Relaxed point defects in Cd2SiO4 (Pnma)

Each is one defect in a periodic cell, named by the atoms that it adds and removes. Nearby atoms may have rearranged, and its site needn't be the most stable one. Unless it was free, the lattice is the bulk crystal's, which may come from another functional.

One Cd vacancy (Cd79O160Si40, charge -2), relaxed in r2SCAN:
279
Lattice="-11.0444 -6.5573 10.1036 11.0444 -6.5573 10.1036 0 6.5573 15.1554" pbc="T T T"
Cd -2.374 -1.589 2.568
O 1.073 -1.662 3.837
Cd -0.011 -3.267 5.038
Cd 3.094 -1.636 4.963
Cd -0.006 -0.012 5.022
O -3.711 -2.947 6.097
O -1.057 1.622 6.323
O 1.81 -2.951 6.558
O -0.449 -1.636 6.587
O 1.811 -0.323 6.554
Si 1.085 -1.635 7.225
Cd -5.541 -3.277 7.563
Cd 5.54 -3.286 7.587
Cd -2.415 -1.64 7.664
Si -1.082 -4.915 7.94
Si -1.086 1.628 7.943
O 0.451 -4.916 8.587
O -1.81 -3.608 8.624
O -1.813 0.324 8.634
O 0.447 1.638 8.586
O -4.456 -1.636 8.839
O 1.06 -1.631 8.854
O -5.051 -4.898 9.087
O 5.969 -4.907 9.123
O -7.317 -3.599 9.063
O 3.7 -3.608 9.076
Si -6.585 -4.91 9.734
Si 4.435 -4.918 9.749
Cd 3.103 -1.634 10.029
Cd 0 -6.557 10.103
Cd 0.005 -3.272 10.109
Cd 0.009 0.015 10.124
Cd -0.006 3.287 10.095
Cd 8.014 -4.965 10.159
Cd -3.105 -4.919 10.192
Si -4.429 -1.636 10.464
O -3.708 -6.887 11.143
O 7.312 -2.961 11.139
O -3.698 -2.941 11.145
O -5.963 -1.631 11.104
O 5.068 -1.632 11.109
O -3.704 -0.324 11.143
O 7.292 -6.892 11.157
O -6.557 -4.907 11.358
O -1.058 -4.915 11.367
O 4.441 -4.922 11.377
O -1.066 1.64 11.376
O 1.806 -6.884 11.591
O 1.813 -2.937 11.608
O -0.442 -1.636 11.636
O 1.817 -0.313 11.609
O -9.01 -6.969 11.755
Si 1.089 -1.622 12.285
Cd -8.663 -4.968 12.529
Cd -5.585 -6.576 12.618
Cd 5.529 -6.557 12.633
Cd 2.414 -4.915 12.55
Cd -5.534 -3.28 12.623
Cd 5.54 -3.291 12.623
Cd -5.522 0 12.629
Cd 5.523 0 12.629
Cd 2.401 1.678 12.581
Cd -2.426 -8.199 12.711
Cd -2.41 -1.623 12.72
Si -1.086 -4.916 12.993
Si 9.912 -4.879 13.006
Si -1.089 1.661 13.005
O -10.628 -4.901 13.636
O 0.446 -4.911 13.64
O -1.806 -6.231 13.667
O 9.187 -6.187 13.709
O -1.816 -3.606 13.667
O -1.805 0.337 13.677
O 0.431 1.697 13.657
O -1.862 2.961 13.651
O 9.214 -3.572 13.756
O 1.178 4.805 13.842
O -4.471 -8.189 13.886
O 1.06 -8.199 13.891
O 6.602 -8.189 13.892
O -4.459 -1.64 13.886
O 1.059 -1.617 13.91
O 6.582 -1.643 13.89
O 3.697 -6.227 14.12
O -5.07 -4.915 14.144
O -7.333 -3.606 14.118
O 3.701 -3.604 14.122
O 3.711 0.335 14.122
O -7.32 -6.226 14.151
O 5.957 -4.918 14.166
Si -6.599 -4.909 14.799
Si 4.423 -4.917 14.8
Si 4.443 1.648 14.795
Cd 3.104 -8.203 15.076
Cd -7.941 -1.647 15.065
Cd 3.108 -1.63 15.075
Cd -0.098 3.509 15.125
Cd 0.012 -6.556 15.163
Cd -3.11 -4.929 15.23
Cd -0.01 -3.255 15.154
Cd 0.041 0.084 15.184
Cd -3.099 1.647 15.239
Cd 7.934 -4.911 15.26
Si -4.444 -8.196 15.513
Si 6.62 -8.19 15.515
Si -4.433 -1.64 15.511
Si 6.608 -1.64 15.514
O 5.082 -8.19 16.149
O -3.716 -9.507 16.183
O -5.975 -8.202 16.162
O -3.708 -6.89 16.192
O 7.335 -6.883 16.212
O -3.7 -2.949 16.187
O 7.324 -2.948 16.209
O -5.965 -1.64 16.155
O 5.075 -1.634 16.158
O -3.708 -0.329 16.189
O 7.338 -0.331 16.191
O -6.569 -4.902 16.427
O -1.062 -4.908 16.411
O 4.446 -4.918 16.427
O 4.474 1.632 16.421
O -1.076 1.677 16.412
O 1.846 -9.506 16.629
O 1.811 -2.952 16.648
O -9.227 -2.942 16.647
O -0.427 -8.184 16.672
O 1.826 -6.89 16.657
O -0.433 -1.613 16.671
O 1.838 -0.328 16.66
O 1.782 3.578 16.656
O -0.426 4.938 16.773
Si 1.103 -8.215 17.328
Si 1.095 -1.635 17.325
Si 1.102 4.931 17.337
Cd -8.627 -4.916 17.598
Cd 2.404 -4.924 17.61
Cd 2.402 1.675 17.594
Cd -5.525 -6.562 17.677
Cd 5.516 -6.559 17.685
Cd -5.509 -3.278 17.683
Cd 5.51 -3.279 17.679
Cd -5.515 0.003 17.677
Cd 5.526 0.005 17.685
Cd -2.401 -8.232 17.769
Cd -2.404 -1.633 17.752
Cd 8.627 -1.64 17.764
Si -1.101 -11.488 18.026
Si -1.094 -4.922 18.038
Si -1.102 1.658 18.035
O 0.426 -11.502 18.592
O -1.777 -10.133 18.707
O -1.837 -6.229 18.702
O 0.433 -4.944 18.691
O -1.811 -3.604 18.715
O 9.227 -3.615 18.715
O -1.825 0.333 18.705
O 0.428 1.628 18.69
O -1.846 2.948 18.734
O -4.473 -8.189 18.941
O 6.569 -1.655 18.935
O -4.445 -1.639 18.936
O 1.077 -8.235 18.95
O 1.063 -1.648 18.951
O -7.337 -6.226 19.171
O 3.708 -6.228 19.174
O -5.074 -4.923 19.204
O 5.966 -4.917 19.207
O -7.324 -3.609 19.153
O 3.7 -3.608 19.176
O -7.335 0.326 19.15
O 3.709 0.333 19.171
O -5.081 1.633 19.213
O 5.976 1.645 19.201
O 3.717 2.95 19.18
Si -6.608 -4.916 19.849
Si -6.62 1.634 19.848
Si 4.445 1.639 19.85
Si 4.433 -4.917 19.851
Cd 3.099 -8.204 20.124
Cd -7.934 -1.646 20.103
Cd 3.111 -1.628 20.132
Cd 0.1 -10.068 20.237
Cd -0.041 -6.641 20.179
Cd 0.01 -3.302 20.209
Cd -0.012 -0.001 20.199
Cd -3.108 -4.926 20.288
Cd 7.941 -4.91 20.297
Cd -3.104 1.646 20.286
Si -4.442 -8.204 20.567
Si -4.423 -1.64 20.562
Si 6.599 -1.648 20.563
O -3.711 -6.892 21.241
O -3.701 -2.953 21.241
O 7.333 -2.951 21.245
O -5.957 -1.638 21.196
O 5.071 -1.642 21.218
O -3.697 -0.33 21.242
O 7.321 -0.331 21.21
O -1.177 -11.362 21.52
O -6.582 -4.913 21.472
O -1.058 -4.94 21.452
O 4.459 -4.916 21.476
O -6.602 1.632 21.471
O -1.059 1.643 21.471
O 4.472 1.632 21.477
O -9.215 -2.985 21.606
O 1.862 -9.518 21.711
O -0.431 -8.254 21.705
O 1.805 -6.894 21.686
O 1.816 -2.951 21.695
O 10.628 -1.655 21.726
O -0.446 -1.646 21.722
O -9.186 -0.37 21.653
O 1.807 -0.326 21.695
Si 1.09 -8.218 22.357
Si -9.912 -1.678 22.357
Si 1.086 -1.64 22.369
Cd 2.411 -4.933 22.642
Cd -5.539 -3.266 22.739
Cd 5.534 -3.276 22.74
Cd -5.529 0 22.729
Cd 5.587 0.02 22.745
Cd 2.426 1.642 22.652
Cd -2.401 -8.235 22.781
Cd -2.413 -1.642 22.812
Cd 8.664 -1.589 22.833
Si -1.089 -4.934 23.078
O 9.005 0.415 23.605
O 0.443 -4.921 23.726
O -1.817 -6.244 23.753
O -1.813 -3.62 23.754
O -1.805 0.327 23.771
O 1.067 -8.197 23.987
O -4.44 -1.635 23.985
O 1.058 -1.642 23.995
O 6.558 -1.65 24.004
O 3.705 -6.233 24.219
O -7.311 -3.595 24.223
O 3.698 -3.616 24.218
O -7.291 0.335 24.206
O 3.709 0.33 24.22
O -5.067 -4.925 24.253
O 5.963 -4.925 24.258
Si 4.43 -4.921 24.898
Cd -0.009 -6.572 25.238
Cd -8.013 -1.591 25.204
Cd 3.106 -1.638 25.17
Cd 0.005 -9.843 25.267
Cd -3.103 -4.922 25.334
Cd -0.004 -3.285 25.253
Si -4.435 -1.639 25.613
Si 6.586 -1.647 25.629
O -5.969 -1.649 26.24
O 7.317 -2.958 26.299
O -3.7 -2.949 26.287
O 5.051 -1.659 26.275
O -1.059 -4.925 26.508
O 4.456 -4.921 26.524
O 1.813 -6.881 26.728
O 1.811 -2.949 26.738
O -0.447 -8.194 26.776
O -0.45 -1.641 26.776
Si 1.086 -8.185 27.419
Si 1.083 -1.641 27.422
Cd 2.416 -4.917 27.698
Cd -5.54 -3.27 27.776
Cd 5.541 -3.28 27.799
Si -1.084 -4.922 28.137
O -1.81 -6.234 28.808
O 0.449 -4.921 28.775
O -1.809 -3.606 28.804
O 1.057 -8.179 29.039
O 3.711 -3.61 29.266
Cd 0.008 -6.544 30.34
Cd 0.011 -3.29 30.324
Cd -3.093 -4.921 30.4
O -1.071 -4.894 31.526
Cd 2.374 -4.968 32.795
